Relaxed surfaces of Ni4SiP7 (R3)

Miller indices refer to the conventional cell with roughly a = 7.7 Å, c = 9.5 Å. A slab's termination, or an adsorbate's site, needn't be the most stable one. Unless it was free, the lattice is the bulk crystal's, which may come from another functional.

A (10-11) slab (8 Ni, 14 P and 2 Si atoms), relaxed in r2SCAN with the first 12 atoms held:
24
Lattice="5.4578 0 0 -0.0447 5.4577 0 0 0 23.4511" pbc="T T F"
P 2.055 0.601 9.736
P 0.561 3.309 9.733
Ni 2.669 2.689 10.335
Ni 5.368 5.412 10.362
P 4.764 2.049 11.004
P 3.259 4.778 10.99
Si 2.006 2.023 12.447
P 0.54 4.768 12.462
Ni 5.341 2.668 13.096
Ni 2.622 5.362 13.098
P 4.751 0.555 13.711
P 3.281 3.308 13.744
P 0.764 4.497 7.119
Si 1.966 1.769 7.519
Ni 5.431 2.576 7.758
Ni 2.717 5.238 7.791
P 4.872 0.455 8.145
P 3.425 3.264 8.153
P 1.967 0.261 15.24
P 0.507 2.961 15.272
Ni 5.319 5.057 15.634
Ni 2.593 2.275 15.67
P 3.345 4.228 16.011
P 4.588 1.526 16.264

A (10-11) slab (8 Ni, 14 P and 2 Si atoms), relaxed in r2SCAN with the first 12 atoms held:
24
Lattice="5.4578 0 0 -0.0447 5.4577 0 0 0 23.4485" pbc="T T F"
Si 2.006 2.023 9.705
P 0.54 4.768 9.72
Ni 5.341 2.668 10.353
Ni 2.622 5.362 10.356
P 4.751 0.555 10.968
P 3.281 3.308 11.001
P 0.516 3.263 12.447
P 2.01 0.556 12.45
Ni 2.625 2.644 13.05
Ni 5.323 5.367 13.076
P 4.719 2.004 13.718
P 3.214 4.733 13.705
P 0.703 3.843 7.202
P 1.962 1.145 7.358
Ni 2.705 3.105 7.738
Ni 5.438 0.316 7.82
P 4.78 2.397 8.161
P 3.318 5.129 8.182
Si 2.029 2.318 15.301
P 0.54 5.025 15.26
Ni 2.657 0.179 15.639
Ni 5.332 2.992 15.646
P 4.605 1.039 16.053
P 3.396 3.762 16.352

A (02-21) slab (32 Ni, 56 P and 8 Si atoms), relaxed in r2SCAN with the first 34 atoms held:
96
Lattice="7.6869 0 0 -0.1269 13.3865 0 0 0 26.6236" pbc="T T F"
Ni 5.811 1.122 11.34
Ni 3.835 4.51 11.342
Ni 1.905 7.815 11.34
Ni -0.072 11.204 11.342
Ni 1.97 1.148 11.38
Ni 0.001 4.488 11.356
Ni 5.75 7.841 11.38
Ni 3.781 11.181 11.356
P 5.749 5.598 11.838
P 1.843 12.291 11.838
P 0.041 1.24 12.568
Si 4.774 2.787 12.564
P 1.036 6.125 12.577
P 3.821 7.933 12.568
Si 0.868 9.48 12.564
P 4.816 12.819 12.577
P 2.964 1.73 13.314
P 0.014 3.296 13.307
P 2.814 5.087 13.309
P 6.744 8.423 13.314
P 3.794 9.989 13.307
P 6.594 11.78 13.309
P 5.78 5.611 14.023
P 1.873 12.304 14.023
Ni 0.065 0.038 14.516
Ni 3.898 0.061 14.502
Ni 1.968 3.365 14.499
Ni 5.813 3.391 14.539
Ni 3.845 6.731 14.516
Ni -0.009 6.754 14.502
Ni 1.906 10.084 14.539
Ni 5.748 10.059 14.499
P 5.813 1.148 14.998
P 1.906 7.841 14.998
P 1.895 9.862 7.335
P 1.789 7.684 7.395
P 1.958 1.125 7.459
P 5.731 7.905 7.481
P 5.706 1.15 7.777
Ni 3.776 8.974 8.184
Ni 1.915 12.234 8.242
Ni -0.008 2.142 8.267
Ni 3.817 2.256 8.316
Ni 1.747 5.638 8.289
Ni 5.78 5.69 8.298
Ni -0.018 8.988 8.266
Ni 5.57 12.376 8.275
P 1.871 3.406 8.562
P 5.719 10.126 8.566
P 4.881 3.935 9.345
P 7.612 5.671 9.438
P 3.736 12.376 9.394
Si 1 0.483 9.464
Si 4.722 7.258 9.499
P 1.004 10.6 9.475
P 6.625 2.847 10.109
P 2.879 6.167 10.071
P 6.675 12.88 10.082
P 3.899 1.04 10.173
P -0.023 7.74 10.178
P 2.782 9.534 10.175
P 1.934 3.343 10.796
P 5.719 10.033 10.802
P 1.09 1.719 15.714
P 3.871 3.473 15.735
Si 0.985 5.064 15.744
P 4.875 8.403 15.668
P -0.035 10.153 15.729
Si 4.712 11.701 15.771
P 2.88 0.585 16.369
P 6.822 3.927 16.413
P 6.663 7.364 16.389
P -0.048 12.22 16.374
P 3.891 5.53 16.499
P 2.86 10.66 16.531
P 5.955 1.11 17.211
P 1.948 7.829 17.243
Ni 3.985 2.169 17.59
Ni 0.074 2.317 17.644
Ni 5.881 5.659 17.625
Ni 3.873 8.98 17.578
Ni 1.822 12.376 17.607
Ni 2.011 5.626 17.719
Ni -0.05 8.995 17.715
Ni 5.866 12.355 17.729
P 5.587 10.185 18.192
P 2.035 3.337 18.273
P 5.852 3.454 18.383
P 3.855 13.337 18.427
Si 5.592 7.818 18.548
Si 1.185 0.838 18.836
P 0.09 5.861 18.819
P 1.298 10.499 18.912
P -0.007 12.224 19.15
P 3.014 1.903 19.7
P 7.458 7.834 19.738

A (11-20) slab (12 Ni, 21 P and 3 Si atoms), relaxed in r2SCAN with the first 14 atoms held:
36
Lattice="5.4578 0 0 -0.0893 7.6864 0 0 0 25.4474" pbc="T T F"
P 3.259 7.685 10.707
P 0.561 5.757 10.865
P 4.795 2.8 11.747
Ni 2.669 5.749 11.729
P 0.629 1.037 11.751
Ni 2.711 1.907 11.777
P 4.764 5.773 12.654
P 2.055 3.853 12.789
Ni 5.43 0.008 13.688
P 3.371 0.919 13.69
Ni 5.412 3.842 13.69
Si 2.006 6.78 13.69
P 3.304 3.841 14.582
P 0.605 1.914 14.74
P 0.735 2.91 7.606
P 4.624 6.672 7.808
Ni 2.643 5.925 8.04
Ni 2.634 1.986 8.062
P 0.649 5.109 8.053
P 4.675 1.893 8.779
P 2.042 0.1 8.926
P 3.368 4.787 9.72
Ni 5.446 0.012 9.802
Ni 5.409 3.848 9.818
Si 2.066 3.027 9.948
P 4.719 6.658 15.532
Ni 2.732 1.946 15.635
P 0.578 4.938 15.556
Ni 2.67 5.721 15.662
P 4.788 1.928 16.581
P 2.068 0.014 16.734
Si 2.006 3.587 17.048
Ni 5.312 3.908 17.346
Ni 5.252 7.65 17.38
P 3.5 5.046 17.829
P 3.271 7.177 18.448

A (3-2-12) slab (20 Ni, 35 P and 5 Si atoms), relaxed in r2SCAN with the first 18 atoms held:
60
Lattice="7.6869 0 0 0.0634 9.4788 0 0 0 25.1125" pbc="T T F"
Si 6.756 1.968 10.927
P 4.873 4.382 10.861
Ni 3.852 6.351 11.429
Ni 7.686 6.337 11.452
P 0.88 1.222 11.986
P 2.807 8.279 12.05
P 3.803 1.97 12.473
Ni 1.874 3.158 12.561
Ni 5.719 3.199 12.587
P 5.751 6.834 12.571
P 5.781 9.019 12.575
P 7.672 4.392 12.651
P 1.03 7.55 13.092
Si 2.912 5.136 13.158
Ni 3.779 0.027 13.683
Ni 7.632 0.041 13.66
P 4.723 4.39 14.217
P 6.587 1.968 14.281
P 1.153 3.871 7.257
P 2.778 2.346 7.364
P 7.716 6.817 7.76
P 6.052 0.076 7.974
P 3.917 4.937 7.954
Ni 1.916 5.795 8.106
Ni 5.735 6.067 8.189
Ni 0.509 8.863 8.31
P 1.241 1.377 8.587
P 5.874 2.107 8.749
Si 2.629 7.735 9.019
Ni 0.07 3.165 9.151
Ni 3.885 3.07 9.265
P 4.788 7.481 9.549
P 6.72 5.057 9.843
P 1.957 3.65 10.347
P 7.661 8.281 10.299
Ni 5.755 9.435 10.299
P 3.77 1.133 10.43
P 1.938 5.844 10.395
Ni 1.917 9.468 10.351
P 7.645 5.219 14.729
P 1.803 0.461 14.833
P 1.918 2.647 14.782
Ni 5.648 6.345 14.8
Ni 1.857 6.394 14.83
P 3.782 7.63 14.927
P 4.804 1.225 15.27
Si 6.864 8.254 15.37
Ni 3.843 3.131 15.908
Ni 7.705 3.232 15.85
P 2.86 5.07 16.36
P 0.691 7.385 16.727
Ni 5.685 0.094 16.882
Ni 1.932 9.291 16.945
Ni 6.922 5.397 16.957
P 4.801 6.237 16.952
P 3.951 8.355 17.011
P 5.788 3.455 17.075
Si 1.651 2.145 17.224
P 7.046 1.696 17.545
P 1.163 4.394 17.703
